Relaxed surfaces of Pt3Mg2O10H4 (R-3)

Miller indices refer to the conventional cell with roughly a = 29.8 Å, c = 3.1 Å. A slab's termination, or an adsorbate's site, needn't be the most stable one. Unless it was free, the lattice is the bulk crystal's, which may come from another functional.

A (7-6-11) slab (60 H, 30 Mg, 150 O and 45 Pt atoms), relaxed in r2SCAN with the first 156 atoms held:
285
Lattice="17.954 0 0 5.8081 18.1899 0 0 0 29.5758" pbc="T T F"
H 18.049 0.346 11.516
H 11.783 5.204 11.612
O 12.654 5.631 11.595
O 19.307 12.698 11.562
Pt 21.035 13.72 11.568
O 4.832 14.791 11.567
O 12.135 10.635 11.686
O 2.971 4.041 11.787
Pt 9.113 14.341 11.845
O 4.177 1.587 11.87
Pt 10.628 1.834 11.891
O 20.286 15.549 12.009
Mg 21.98 16.697 11.961
O 5.821 17.732 12.039
H 18.349 2.418 12.05
O 14.095 3.058 12.122
O 13.56 8.065 12.12
H 5.553 14.443 12.117
O 15.27 0.393 12.345
H 16.109 0.862 12.315
Pt 7.619 2.578 12.343
O 17.922 4.764 12.34
Pt 10.523 11.673 12.343
H 17.083 4.295 12.371
O 1.143 2.099 12.563
H 14.843 2.739 12.635
O 15.225 5.614 12.647
H 15.493 8.903 12.569
O 7.486 15.281 12.566
Mg 17.019 6.65 12.725
O 18.714 7.798 12.677
Pt 4.609 3.323 12.795
O 11.061 3.569 12.816
Pt 11.932 9.006 12.841
O 12.267 1.116 12.898
O 8.911 12.711 12.999
O 16.214 8.555 13.119
Pt 17.965 9.627 13.118
O 19.693 10.648 13.124
O 8.392 17.715 13.09
H 9.263 18.143 13.074
H 15.142 4.811 13.17
O 8.141 4.27 13.33
H 12.142 0.29 13.394
O 9.21 1.834 13.371
Mg 1.578 3.954 13.364
Mg 13.469 6.439 13.361
O 10.295 10.018 13.506
O 17.285 11.513 13.545
Pt 19.047 12.533 13.565
O 20.809 13.552 13.585
O 9.846 15.047 13.624
H 2.191 6.585 13.737
Mg 0.863 0.436 13.77
O 6.192 2.606 13.8
Mg 12.754 2.921 13.767
O 5.122 5.042 13.76
H 17.144 2.065 13.961
O 11.749 7.35 14.04
O 18.402 14.417 14.007
Pt 20.13 15.439 14.013
O 21.881 16.51 14.012
H 10.877 6.922 14.057
O 11.23 12.354 14.131
O 2.066 5.76 14.232
O 3.272 3.306 14.315
Pt 9.723 3.553 14.336
Pt 8.208 16.06 14.29
Mg 15.267 0.226 14.406
O 17.061 1.261 14.484
H 17.443 4.137 14.495
O 19.381 17.267 14.454
O 13.189 4.777 14.567
O 12.655 9.784 14.565
H 22.601 16.162 14.562
O 14.365 2.112 14.791
H 15.204 2.581 14.76
Pt 6.714 4.297 14.788
H 16.177 6.014 14.816
O 17.016 6.483 14.785
Pt 9.618 13.392 14.788
O 18.192 3.818 15.008
H 14.588 10.622 15.014
O 6.58 17 15.011
H 13.938 4.458 15.08
O 14.32 7.333 15.092
O 17.809 9.517 15.122
Pt 3.704 5.042 15.24
Mg 16.114 8.369 15.17
O 11.361 2.835 15.344
O 10.155 5.288 15.261
Pt 11.027 10.725 15.286
O 8.005 14.43 15.445
O 1.678 1.244 15.535
H 2.55 1.672 15.519
H 14.237 6.53 15.615
O 15.308 10.274 15.564
Pt 17.059 11.346 15.563
O 18.787 12.367 15.569
H 11.236 2.009 15.839
O 8.305 3.553 15.816
Mg 18.627 5.673 15.809
O 7.235 5.989 15.775
Mg 12.564 8.158 15.806
O 9.39 11.737 15.951
O 16.38 13.232 15.99
Pt 18.142 14.252 16.01
O 19.904 15.271 16.031
O 8.94 16.766 16.07
Mg 17.912 2.155 16.215
O 5.286 4.325 16.246
Mg 11.849 4.64 16.212
O 4.217 6.761 16.205
H 19.239 8.304 16.182
H 16.239 3.784 16.406
O 15.167 0.039 16.457
H 9.972 8.641 16.502
O 10.844 9.069 16.486
O 17.496 16.136 16.452
Pt 19.224 17.157 16.458
O 10.325 14.073 16.576
O 19.114 7.479 16.677
Pt 7.303 17.779 16.735
O 2.366 5.025 16.76
Pt 8.818 5.272 16.781
O 12.667 0.796 16.899
Mg 14.362 1.944 16.851
O 16.156 2.98 16.929
H 16.538 5.856 16.941
O 12.284 6.496 17.013
O 11.749 11.503 17.01
H 21.696 17.881 17.007
O 13.459 3.831 17.236
H 14.298 4.3 17.205
Pt 5.808 6.016 17.233
O 16.111 8.202 17.23
Pt 8.712 15.111 17.233
H 15.272 7.732 17.261
O 17.821 0.529 17.456
O 17.286 5.536 17.454
H 13.032 6.176 17.526
O 13.415 9.052 17.537
H 13.683 12.341 17.459
Mg 15.209 10.088 17.615
O 16.903 11.236 17.567
Pt 2.799 6.76 17.685
O 9.25 7.007 17.706
Pt 10.122 12.444 17.731
O 10.456 4.554 17.789
O 7.1 16.149 17.89
O 18.727 2.963 17.981
H 1.644 3.391 17.964
O 14.403 11.993 18.009
Pt 16.154 13.065 18.008
O 17.882 14.086 18.014
H 13.332 8.249 18.06
H 9.2 16.653 6.828
H 9.964 13.566 7.074
H 5.554 13.333 7.398
O 9.29 13.661 7.75
O 8.829 16.789 7.7
O 4.921 13.699 8.019
O 10.869 11.139 8.47
O 9.878 0.638 8.586
Pt 21.405 12.469 8.577
H 4.252 2.759 8.654
Mg 8.562 15.168 8.847
Mg 3.499 0.055 8.851
H 1.167 3.101 8.852
H 6.594 16.63 8.908
O 6.956 1.527 9.018
Pt 11.677 0.46 9.11
O 3.943 2.032 9.202
O 12.816 8.835 9.213
O 20.332 11.108 9.21
Pt 9.543 12.29 9.227
H 21.378 17.294 9.422
O 14.091 6.197 9.516
Mg 4.904 15.094 9.519
O 6.766 15.861 9.462
H 1.113 0.571 9.624
H 16.244 3.316 9.63
O 21.06 14.055 9.628
O 1.056 3.2 9.799
O 19.317 18.149 9.8
Pt 8.544 0.854 9.929
Pt 11.336 9.913 9.875
O 22.073 16.838 9.897
H 19.394 17.194 9.929
O 10.855 17.865 9.898
O 1.944 0.358 10.062
O 19.676 6.237 10.072
H 16.618 7.252 10.078
O 8.431 13.603 10.131
O 16.217 4.102 10.178
Mg 18.081 4.914 10.302
Pt 5.559 1.452 10.384
O 11.956 1.909 10.399
Pt 12.887 7.293 10.398
O 9.282 15.99 10.636
O 17.237 6.82 10.677
O 9.747 10.928 10.666
H 10.118 16.52 10.69
Pt 19.076 7.865 10.76
O 20.675 8.948 10.832
Mg 2.462 2.226 10.872
O 9.043 2.557 10.91
Mg 14.485 4.747 10.896
O 9.933 0.155 11.124
O 11.247 8.295 11.085
O 18.292 9.758 11.106
Pt 20.048 10.821 11.099
O 6.028 3.288 11.297
H 3.131 4.842 11.263
Mg 7.484 16.854 11.28
O 7.118 0.865 11.443
Mg 13.649 1.158 11.402
O 21.685 11.852 11.37
O 10.771 13.37 11.378
O 6.306 7.729 18.137
H 10.398 3.674 18.218
Mg 17.729 7.428 18.182
O 7.396 5.307 18.279
Mg 11.738 9.909 18.291
O 8.51 13.469 18.413
Pt 17.198 15.983 18.439
O 2.162 0.321 18.502
O 3.491 8.436 18.46
O 15.452 14.909 18.518
O 18.934 16.989 18.468
O 16.511 17.809 18.644
Mg 16.89 3.864 18.684
O 4.38 6.035 18.664
Mg 10.959 6.339 18.709
H 9.1 10.234 18.846
Pt 12.338 0.685 18.893
O 9.934 10.772 18.894
O 14.135 1.767 18.995
O 11.649 2.455 18.979
O 9.385 15.834 18.987
Pt 0.507 1.342 19.179
Mg 13.274 3.682 19.224
O 19.424 6.665 19.17
Pt 7.869 7.139 19.192
O 15.148 4.506 19.37
O 11.478 8.215 19.508
O 10.79 13.211 19.482
H 14.767 1.376 19.608
Pt 4.883 7.734 19.652
O 8.387 8.915 19.687
O 15.09 10.021 19.69
Pt 7.729 16.881 19.678
O 12.358 5.374 19.797
O 17.846 8.545 19.838
H 17.699 9.498 19.809
H 12.311 8.01 19.947
H 15.124 5.261 19.96
Mg 14.242 11.774 20.008
O 15.957 12.889 19.978
O 17.318 2.461 20.1
O 12.42 10.91 20.089
H 15.693 9.516 20.234
Pt 9.157 14.236 20.161
O 9.477 6.546 20.373
O 17.078 15.7 20.393
O 6.316 17.965 20.366
Pt 19.697 8.079 20.496
H 12.881 14.02 20.494
O 6.473 7.071 20.562
H 12.614 10.151 20.647
Pt 15.318 14.675 20.589
H 12.307 5.512 20.744
Mg 9.933 8.509 20.732
Mg 10.594 11.57 20.67
O 12.076 0.349 20.794
H 9.167 5.81 20.907
O 13.662 13.587 20.865
O 7.768 15.341 20.903
O 3.548 7.934 20.997
Pt 16.535 17.369 21.331
O 9.151 12.725 21.485
O 15.074 16.213 21.699
H 8.271 12.546 21.826
O 10.432 9.965 21.874
H 10.042 10.116 22.735

A (05-51) slab (48 H, 24 Mg, 120 O and 36 Pt atoms), relaxed in r2SCAN with the first 98 atoms held:
228
Lattice="17.954 0 0 -6.7135 16.6515 0 0 0 26.763" pbc="T T F"
O 7.838 1.929 11.107
O -0.012 3.18 11.129
Pt 9.43 0.671 11.277
Pt -2.904 8.996 11.277
O -5.796 14.813 11.425
O 4.308 16.064 11.447
O 2.954 0.249 11.595
H 2.205 0.852 11.557
H -0.095 2.339 11.59
O 15.37 4.114 11.612
H 10.985 11.847 11.615
O 10.265 12.496 11.568
O 8.288 10.132 11.705
O 6.266 7.824 11.811
Pt -3.408 12.038 11.833
O 4.382 5.528 11.862
O -0.772 6.145 11.89
O 10.857 1.942 11.991
O 2.684 3.048 12.024
H 14.499 3.898 11.981
Pt 12.439 0.717 12.147
O 14.822 7.188 12.185
Mg 4.294 1.763 12.253
O 7.364 16.141 12.303
O 5.988 0.618 12.374
H 1.845 2.799 12.423
H 5.812 4.02 12.429
Mg 10.364 14.392 12.374
O -1.292 9.084 12.502
Pt 8.514 11.988 12.512
Mg -4.04 15.052 12.489
Pt 6.526 9.667 12.612
Mg -0.863 4.282 12.736
Pt 4.538 7.346 12.713
O -3.611 10.25 12.723
H 7.239 15.314 12.795
H 11.206 16.535 12.802
O 13.777 2.064 12.851
O 5.687 3.193 12.922
Mg 2.687 4.942 12.851
Mg 15.47 0.92 12.972
O -1.771 12.145 13.04
Pt 7.325 1.966 13.078
O 8.908 0.74 13.234
H -1.448 15.436 13.244
O 10.367 16.286 13.201
O -4.13 13.189 13.335
Pt -1.495 7.296 13.392
O 6.786 11.51 13.414
O 8.67 13.806 13.363
O 4.764 9.202 13.52
H 1.906 0.343 13.635
O 16.811 2.433 13.63
H 2.066 7.487 13.61
O -2.319 15.22 13.613
H -0.395 1.83 13.668
O 2.787 6.838 13.657
O 8.744 3.27 13.778
O 0.893 4.521 13.8
Pt 10.335 2.012 13.948
Pt -1.999 10.338 13.948
O 11.927 0.754 14.118
O -4.89 16.154 14.096
H 3.111 2.194 14.228
O 11.17 13.838 14.239
O 3.859 1.591 14.266
H 0.81 3.681 14.261
O -1.678 5.456 14.283
H 11.89 13.188 14.286
O 9.193 11.473 14.376
O 5.287 6.869 14.533
O 7.171 9.165 14.482
Pt -2.503 13.379 14.504
O 0.133 7.486 14.561
O 11.762 3.283 14.662
O 3.589 4.389 14.695
H 15.404 5.239 14.652
Pt 13.345 2.058 14.818
Mg 5.2 3.104 14.924
O -2.227 8.53 14.856
O 14.983 0.831 14.974
O 6.893 1.96 15.045
Mg 11.27 15.733 15.045
H 2.75 4.14 15.094
H 6.718 5.362 15.101
O -0.386 10.425 15.173
Pt 9.419 13.329 15.183
Mg -3.134 16.393 15.16
Pt 7.431 11.008 15.284
Mg 0.042 5.624 15.407
Pt 5.443 8.687 15.384
O -2.706 11.591 15.394
H 14.858 0.003 15.467
H 0.871 1.225 15.473
O 14.682 3.405 15.522
Mg 3.592 6.284 15.522
Mg 16.376 2.261 15.643
O 6.593 4.534 15.593
O 14.151 6.266 7.288
H 15.321 2.223 7.562
Pt 15.149 4.756 7.678
H -3.456 12.38 7.666
O 13.505 9.303 7.771
H 11.311 13.184 7.906
H -4.865 15.586 8.027
O 15.753 2.878 8.112
O -4.282 12.33 8.154
H 9.657 10.41 8.427
H 1.442 1.527 8.569
Pt 13.678 7.541 8.587
O 9.152 11.135 8.802
O 11.134 13.53 8.784
O 3.048 4.542 8.929
O 7.124 8.896 8.95
O -4.427 15.446 8.868
O 5.117 6.585 9.079
Pt 13.578 10.587 9.153
O 1.992 1.698 9.335
O -1.65 4.952 9.255
O 6.593 15.049 9.299
O 10.068 0.586 9.404
H 6.463 14.123 9.539
Pt 4.926 16.215 9.493
Mg 3.407 0.248 9.589
Mg -4.979 13.679 9.634
O -1.432 15.975 9.558
H 5.029 2.518 9.704
Mg 9.549 12.889 9.721
O 13.774 6.121 9.833
Pt 5.543 8.225 9.937
Pt 7.556 10.524 9.858
H 10.198 15.051 9.861
O -2.034 7.808 9.985
Mg 16.151 3.039 10.077
Pt 3.55 5.897 10.062
O 13.404 8.849 10.143
O 13.04 0.749 10.227
O 4.782 1.758 10.242
Mg 1.816 3.478 10.161
O -2.735 10.816 10.351
O 9.445 14.87 10.441
Mg 7.925 16.118 10.363
Pt 6.422 0.466 10.475
H -2.366 14.015 10.513
O 12.955 11.844 10.638
H 16.716 0.656 10.677
Pt -2.43 6.051 10.716
O 7.798 12.399 10.668
O 15.874 1.111 10.795
O 5.838 10.11 10.783
H -5.787 15.566 10.82
O 1.297 16.051 10.77
O 3.812 7.779 10.884
O -3.23 13.861 10.924
H 1.099 6.021 11
O 1.819 5.37 11.054
H 6.231 0.073 15.719
O -0.862 13.447 15.706
Pt 8.215 3.288 15.757
O 0.04 0.967 15.89
O 9.777 2.049 15.895
O -3.118 14.498 16.048
Pt -0.555 8.666 16.102
O 7.71 12.831 16.096
O 9.58 15.11 16.053
O -1.341 16.53 16.127
O -0.252 3.767 16.22
H 2.859 8.744 16.193
O 5.685 10.524 16.204
O 3.668 8.19 16.273
H 0.526 3.266 16.495
O 9.573 4.573 16.531
O 1.834 5.756 16.474
Pt 11.224 3.361 16.612
Pt -1.15 11.672 16.658
H 2.766 1.683 16.794
O 12.809 2.132 16.772
O -5.801 15.29 16.84
O 1.144 8.604 16.93
H -5.112 14.62 16.949
O 2.883 0.755 17.024
H 1.883 4.939 16.982
O -0.735 6.836 16.984
O 10.159 12.88 17.008
O 12.601 4.669 17.089
O 8.127 10.546 17.109
O 4.887 2.888 17.21
O 6.141 8.263 17.227
Pt -1.496 14.723 17.188
H -1.621 6.584 17.307
H 4.033 3.311 17.352
O -1.384 9.857 17.391
Pt 14.175 3.553 17.482
O 4.55 5.804 17.49
Mg 6.135 4.588 17.566
Mg 4.815 0.927 17.702
O 15.853 2.311 17.746
O 7.693 3.291 17.675
Mg 0.91 0.529 17.761
O 15.493 4.872 17.797
Pt 10.413 14.762 17.842
Mg 1.079 6.89 18.026
Pt 6.412 10.129 18.042
Pt 8.429 12.425 17.96
H 3.811 5.581 18.07
Mg 4.37 7.81 18.136
O -1.542 12.947 18.051
Mg -0.742 3.865 18.196
H 15.65 1.559 18.314
O 0.806 2.428 18.368
O 10.666 3.225 18.503
H 7.634 6.557 18.489
Pt 9.059 4.47 18.587
O 7.428 5.642 18.716
O -1.512 15.883 18.653
O 8.852 14.068 18.822
O 6.848 11.762 18.947
O 0.37 5.289 19.021
O 10.893 16.156 18.955
H 1.361 2.689 19.106
O 2.746 7.207 19.08
O 4.813 9.528 19.102
O 13.518 3.499 19.304
H 4.294 10.263 19.435
Pt 11.865 4.273 19.703
H 0.733 5.167 19.899
O 10.199 5.171 19.936
H 2.654 7.459 20

A (51-61) slab (48 H, 24 Mg, 120 O and 36 Pt atoms), relaxed in r2SCAN with the first 98 atoms held:
228
Lattice="17.6803 0 0 6.6336 17.4456 0 0 0 26.6823" pbc="T T F"
O 11.25 12.885 11.098
O 12.604 10.05 11.243
O 12.65 0.111 11.257
Pt 5.18 2.31 11.279
O 11.556 2.524 11.265
Mg 17.553 5.532 11.252
O 13.997 7.342 11.324
H 16.094 7.836 11.313
O 15.672 4.67 11.379
O 20.453 9.238 11.479
Pt 18.663 8.337 11.602
O 9.686 0.796 11.772
Mg 2.252 2.881 11.848
O 8.722 3.201 11.84
O 16.842 7.402 11.754
Mg 8.147 16.66 11.817
H 19.141 16.736 11.755
H 15.583 3.846 11.869
O 21.718 11.996 11.945
Pt 9.675 13.909 11.917
Pt 11.054 11.099 12.055
Pt 19.894 11.099 12.055
H 17.571 0.906 12.241
Pt 12.433 8.289 12.192
O 18.07 10.202 12.165
O 6.752 1.551 12.269
Mg 13.221 1.872 12.261
O 5.788 3.957 12.338
Mg 13.96 5.538 12.293
H 2.967 5.462 12.354
O 22.946 14.796 12.355
Pt 21.125 13.861 12.508
O 19.335 12.96 12.63
O 17.482 0.083 12.73
O 3.918 2.228 12.845
Pt 10.294 2.442 12.831
H 6.013 14.362 12.797
O 8.11 14.856 12.786
O 2.824 4.641 12.852
O 9.504 12.148 12.866
Mg 22.235 16.666 12.858
H 17.919 3.021 13.037
O 10.857 9.313 13.012
H 11.42 6.051 13.14
O 20.46 15.672 13.086
O 13.734 3.698 13.22
O 12.289 6.483 13.159
O 14.798 1.063 13.338
H 15.645 1.518 13.311
Pt 7.369 3.168 13.349
H 16.773 4.819 13.387
O 17.621 5.273 13.361
O 1.004 2.638 13.478
O 9.083 17.299 13.54
H 3.318 0.286 13.559
O 18.592 8.111 13.613
H 14.499 3.316 13.661
O 10.515 14.469 13.687
O 11.914 1.695 13.846
Mg 16.817 7.117 13.841
O 11.868 11.634 13.832
Pt 4.444 3.895 13.868
O 10.821 4.109 13.854
O 13.262 8.926 13.913
H 15.359 9.42 13.902
O 14.936 6.254 13.968
O 19.717 10.822 14.068
Pt 17.928 9.921 14.191
H 11.771 0.874 14.344
O 16.106 8.986 14.343
Mg 0.778 0.798 14.406
O 8.95 2.38 14.361
Mg 19.197 4.465 14.437
O 7.986 4.786 14.429
H 14.847 5.43 14.458
O 20.983 13.58 14.533
Pt 8.939 15.493 14.506
Pt 10.318 12.683 14.644
Pt 19.158 12.683 14.644
H 16.835 2.491 14.83
Pt 11.697 9.873 14.781
O 17.334 11.786 14.754
O 6.016 3.135 14.858
Mg 12.486 3.456 14.85
O 5.052 5.541 14.927
H 19.911 7.047 14.943
Mg 13.224 7.122 14.882
O 22.21 16.381 14.944
Pt 20.389 15.445 15.097
O 18.599 14.545 15.219
O 16.747 1.667 15.319
Mg 14.866 0.804 15.447
O 3.182 3.812 15.434
Pt 9.558 4.026 15.42
O 19.769 6.226 15.441
H 22.958 15.946 15.386
O 7.374 16.441 15.375
O 8.768 13.733 15.455
H 4.828 1.912 7.141
H 1.222 1.63 7.528
H 9.551 16.857 7.453
O 13.765 17.086 7.524
O 4.517 1.167 7.664
H 11.388 14.182 7.835
H 16.19 2.524 8.035
O 2 5.18 7.952
O 1.453 2.127 8.315
O 10.546 14.008 8.263
O 9.131 16.816 8.315
O 11.835 11.211 8.405
Pt 15.415 16.777 8.443
O 14.467 5.752 8.496
Mg 18.278 3.861 8.645
O 13.232 8.443 8.573
O 16.361 3.231 8.659
H 16.79 6.17 8.697
O 3.289 7.691 8.704
Pt 6.032 0.517 8.793
O 12.399 1.151 8.875
Pt 19.319 6.65 8.993
Mg 3.022 1.175 9.14
O 17.475 5.734 9.224
O 4.589 10.427 9.176
Mg 9.106 15.102 9.219
Pt 10.529 12.288 9.312
O 9.505 1.762 9.368
Pt 20.595 9.403 9.444
Pt 11.887 9.502 9.423
H 7.274 16.531 9.386
O 17.028 16.682 9.375
Mg 14.793 4.051 9.582
Pt 13.299 6.733 9.553
O 18.762 8.553 9.6
O 5.921 13.126 9.629
Mg 13.943 0.416 9.81
O 6.518 2.309 9.756
H 3.828 3.853 9.764
H 6.747 12.657 9.814
Pt 21.878 12.137 9.946
O 14.205 17.318 9.946
O 20.057 11.315 10.067
O 7.227 15.833 10.054
Pt 11.046 0.871 10.196
H 1.1 1.287 10.243
O 3.582 3.051 10.241
O 8.931 13.305 10.15
O 4.669 0.658 10.286
O 10.293 10.553 10.283
Mg 23.108 14.937 10.325
H 22.984 17.346 10.32
O 11.675 7.733 10.406
O 22.181 16.826 10.435
H 12.253 4.496 10.47
O 13.133 4.897 10.535
O 21.285 14.024 10.51
O 14.511 2.176 10.582
H 17.635 3.132 10.708
Pt 8.148 1.581 10.77
H 15.442 2.022 10.77
O 18.392 3.724 10.771
O 1.764 1.039 10.902
O 19.324 6.565 10.999
O 9.862 15.721 11.004
H 10.723 16.165 11.07
H 10.648 7.64 15.626
O 10.151 10.9 15.623
O 11.514 8.067 15.704
O 19.73 17.218 15.702
O 12.986 5.297 15.809
O 14.026 2.614 15.934
H 14.795 3.192 15.988
Pt 6.561 4.768 15.957
O 1.613 1.422 16.171
H 2.507 1.781 16.246
H 17.096 4.332 16.187
O 17.771 9.759 16.191
O 18.047 4.201 16.271
O 16.888 6.974 16.301
O 9.695 16.045 16.297
H 13.699 5.052 16.414
O 10.162 5.686 16.395
H 16.102 6.43 16.422
Mg 15.948 8.854 16.373
O 11.092 13.238 16.41
O 11.162 3.278 16.455
Pt 3.648 5.397 16.501
O 12.468 10.481 16.54
O 14.152 7.949 16.643
O 18.996 12.468 16.633
Pt 17.175 11.649 16.753
H 10.928 2.464 16.916
O 8.184 4.009 16.947
O 7.187 6.372 16.932
H 14.624 11.126 16.869
Mg 18.547 6.059 16.953
Mg 17.638 2.255 17.126
O 15.448 10.661 17.069
O 20.293 15.228 17.099
Pt 8.067 17.027 17.151
O 5.181 4.576 17.338
H 14.115 7.251 17.311
Pt 9.496 14.273 17.275
Pt 18.458 14.381 17.253
Pt 10.885 11.508 17.392
O 14.955 0.598 17.476
Mg 12.301 8.692 17.479
O 16.781 13.359 17.52
Mg 11.8 5.148 17.575
Pt 19.739 17.13 17.707
Pt 8.74 5.75 17.788
H 15.641 0.152 17.994
Mg 14.156 2.461 18.05
O 16.067 3.122 17.989
O 2.534 5.765 17.968
O 18.087 16.093 17.996
O 8.138 15.321 18.129
O 0.262 0.564 18.211
O 9.572 12.575 18.305
O 13.341 4.204 18.42
O 12.262 6.976 18.383
O 10.878 9.791 18.451
H 16.224 3.843 18.601
O 12.744 1.161 18.744
O 10.28 5.127 18.956
H 10.079 9.686 18.971
H 13.543 4.656 19.241
H 11.865 6.926 19.255
H 10.005 4.376 19.489

A (4-3-11) slab (48 H, 24 Mg, 120 O and 36 Pt atoms), relaxed in r2SCAN with the first 101 atoms held:
228
Lattice="17.3086 0 0 7.903 16.121 0 0 0 27.7666" pbc="T T F"
O 16.491 2.382 11.375
Mg 18.372 3.253 11.38
H 8.141 10.54 11.382
H 20.933 13.362 11.479
O 13.002 15.49 11.548
O 15.02 4.994 11.642
H 8.808 14.631 11.598
Pt 8.654 0 11.662
H 16.403 1.49 11.725
O 10.192 11.128 11.681
O 12.21 0.631 11.776
H 4.278 2.759 11.845
H 17.07 5.582 11.942
Mg 6.84 12.868 11.944
O 8.721 13.739 11.949
O 13.81 7.685 11.986
O 22.372 11.853 12.021
O 4.143 1.854 12.171
Pt 19.654 6 12.228
O 4.15 6.878 12.171
O 18.196 15.064 12.245
O 17.823 5.073 12.285
O 12.642 10.509 12.278
Mg 21.851 15.799 12.289
H 1.481 0.388 12.498
Mg 14.944 3.143 12.516
H 12.298 13.682 12.484
O 11.4 13.32 12.55
Pt 5.828 0.824 12.733
Pt 13.612 5.858 12.793
H 24.37 15.086 12.786
O 10.162 16.036 12.807
O 9.476 1.393 12.884
O 23.501 14.678 12.851
O 5.603 9.527 13.043
O 19.233 7.786 13.142
Pt 12.418 8.657 13.093
Pt 21.072 8.657 13.093
O 1.335 2.635 13.334
O 15.36 15.92 13.302
O 14.674 1.278 13.378
H 17.775 2.228 13.399
Pt 11.224 11.456 13.392
Pt 11.105 0.368 13.453
O 13.436 3.994 13.635
H 15.452 0.804 13.688
H 12.537 3.632 13.701
Mg 9.892 14.17 13.67
Mg 2.985 1.514 13.897
O 6.64 2.25 13.94
O 12.193 6.805 13.907
O 7.013 12.24 13.9
O 20.686 10.436 14.014
Pt 22.49 11.313 13.957
O 20.693 15.459 14.014
O 16.115 3.574 14.237
Mg 17.996 4.446 14.242
O 19.773 5.461 14.164
O 11.026 9.629 14.199
H 7.765 11.732 14.243
H 20.558 14.555 14.341
O 4.723 0.561 14.409
Pt 8.279 1.192 14.524
O 14.644 6.186 14.504
O 9.816 12.32 14.543
H 8.433 15.823 14.46
O 11.834 1.824 14.638
H 16.028 2.683 14.587
H 3.902 3.951 14.706
H 16.695 6.774 14.804
O 13.435 8.877 14.848
Mg 23.773 14.06 14.805
O 8.345 14.932 14.81
O 21.996 13.045 14.883
O 3.768 3.047 15.033
O 21.083 8.07 15.033
O 9.918 0.135 15.107
O 17.448 6.266 15.147
Pt 19.279 7.193 15.09
O 12.267 11.701 15.14
Mg 13.572 0.871 15.15
H 11.923 14.874 15.346
H 1.106 1.581 15.359
Mg 14.568 4.336 15.377
O 11.024 14.512 15.412
H 16.091 0.157 15.648
Pt 5.452 2.017 15.594
O 1.884 1.107 15.669
O 9.1 2.586 15.745
Pt 13.236 7.05 15.655
O 23.125 15.871 15.713
O 22.536 10.72 15.905
O 18.857 8.979 16.004
Pt 12.042 9.849 15.954
Pt 20.697 9.849 15.954
O 7.082 0.992 16.163
O 14.298 2.47 16.24
O 18.268 3.828 16.196
Pt 10.73 1.561 16.314
H 17.399 3.42 16.261
Pt 10.849 12.648 16.254
H 22.026 13.672 6.797
O 17.901 14.422 7.248
Pt 19.736 14.621 7.356
O 21.712 14.292 7.457
H 16.796 0.874 7.639
O 2.948 3.547 7.99
O 15.026 15.148 8.258
O 17.045 1.428 8.379
Mg 1.417 2.396 8.502
O 14.969 3.637 8.615
H 4.86 1.313 8.742
Pt 16.787 14.468 8.758
O 20.317 15.625 8.938
O 14.007 6.36 9.099
H 12.35 12.152 9.11
H 10.687 14.835 9.098
O 4.599 0.502 9.192
H 17.465 4.64 9.174
O 4.446 5.846 9.151
Pt 2.75 4.856 9.31
O 12.781 9.169 9.377
H 6.837 13.008 9.415
Mg 22.077 14.582 9.429
O 18.133 4.023 9.49
Mg 15.468 1.924 9.591
O 11.549 11.952 9.601
O 18.28 13.842 9.738
Pt 14.072 4.571 9.929
Pt 14.153 15.654 9.852
O 23.658 13.575 10.016
O 10.41 14.798 10.016
O 5.908 8.454 10.074
O 9.867 0.37 10.175
H 1.144 0.91 10.188
Pt 4.21 7.431 10.214
Pt 12.848 7.383 10.218
O 1.834 1.577 10.314
O 19.652 6.612 10.3
O 15.027 0.086 10.352
H 23.728 15.657 10.391
Pt 11.627 10.183 10.542
O 15.766 14.67 10.521
Pt 19.259 15.311 10.588
H 13.016 2.349 10.842
O 13.92 2.703 10.799
Mg 10.318 13.014 10.839
Mg 3.374 0.281 10.878
O 7.378 11.032 11.041
O 6.969 1.009 11.066
O 12.632 5.549 11.056
Pt 5.619 10.06 11.118
O 20.984 14.262 11.119
O 2.854 4.344 11.237
O 21.093 9.222 11.164
O 11.432 8.378 11.373
O 13.025 5.175 16.447
H 15.161 2.156 16.527
H 12.165 4.699 16.463
Mg 9.475 15.412 16.528
Mg 2.567 2.716 16.789
O 6.309 3.41 16.806
O 11.845 8.003 16.781
Pt 22.106 12.472 16.83
O 6.602 13.428 16.763
O 12.409 0.533 16.92
O 20.312 11.574 16.927
O 19.353 6.691 17.014
O 10.671 10.828 17.065
H 7.337 12.908 17.121
O 11.606 3.021 17.171
O 15.718 4.821 17.191
O 4.42 1.816 17.298
Mg 17.601 5.668 17.288
H 20.11 15.78 17.282
H 17.295 0.979 17.419
Pt 7.909 2.302 17.426
H 3.553 5.151 17.42
O 14.214 7.365 17.386
O 9.458 13.513 17.384
O 17.288 0.061 17.708
O 13.034 10.136 17.678
Mg 23.33 15.29 17.685
O 9.516 1.234 17.812
H 15.726 4.063 17.789
O 3.443 4.255 17.776
H 16.322 8.004 17.858
O 20.702 9.259 17.873
O 21.601 14.112 17.865
Mg 13.219 2.182 17.953
Pt 18.857 8.471 17.953
O 11.831 12.978 17.991
O 17.1 7.503 18.143
H 3.511 0.02 18.237
Mg 14.004 5.502 18.189
O 10.5 15.825 18.252
Pt 5.139 3.248 18.485
Pt 12.806 8.339 18.519
O 22.182 11.847 18.748
O 14.604 0.83 18.818
O 1.612 2.34 18.805
H 18.098 2.855 18.822
Pt 11.619 11.143 18.83
Pt 20.326 11.029 18.89
H 15.283 1.504 18.969
O 6.817 2.358 19.016
O 13.958 3.693 19.034
O 18.617 10.02 19.06
Pt 10.362 13.933 19.109
O 18.173 4.985 19.199
Mg 1.058 0.457 19.474
Mg 2.527 4.04 19.514
O 12.818 6.555 19.451
O 23.681 14.498 19.54
O 11.665 9.359 19.682
H 17.761 5.628 19.78
Pt 21.803 13.584 19.788
H 7.097 13.937 19.843
H 11.985 6.366 19.889
O 10.439 12.154 19.94
H 13.8 3.692 19.98
O 20.132 12.564 20.008
O 4.348 3.588 20.143
O 9.388 14.845 20.4
Mg 23.058 16.065 20.584
O 16.787 1.014 20.657
O 21.64 14.826 21.169
H 17.027 1.556 21.409
